Relaxed surfaces of CuBa4 (P63/mmc)

Miller indices refer to the conventional cell with roughly a = 4.4 Å, c = 58.9 Å. A slab's termination, or an adsorbate's site, needn't be the most stable one. Unless it was free, the lattice is the bulk crystal's, which may come from another functional.

A (0001) slab (16 Ba and 4 Cu atoms), relaxed in r2SCAN+rVV10 with the first 14 atoms held:
20
Lattice="4.4433 0 0 -2.2216 3.848 0 0 0 72.4821" pbc="T T F"
Ba 0 2.565 15.835
Ba 2.222 1.283 19.532
Ba 0 2.565 23.228
Ba 2.222 1.283 26.924
Ba 0 2.565 30.62
Ba 2.222 1.283 34.317
Ba 0 2.565 38.165
Cu 0 0 40.209
Cu 2.222 1.283 40.209
Ba 0 2.565 42.252
Ba 2.222 1.283 46.1
Ba 0 2.565 49.797
Ba 2.222 1.283 53.493
Ba 0 2.565 57.189
Ba 2.222 1.283 7.837
Cu 0 0 9.842
Cu 0 2.565 9.844
Ba 2.222 1.283 11.948
Ba 2.222 1.283 60.872
Ba 0 2.565 64.486
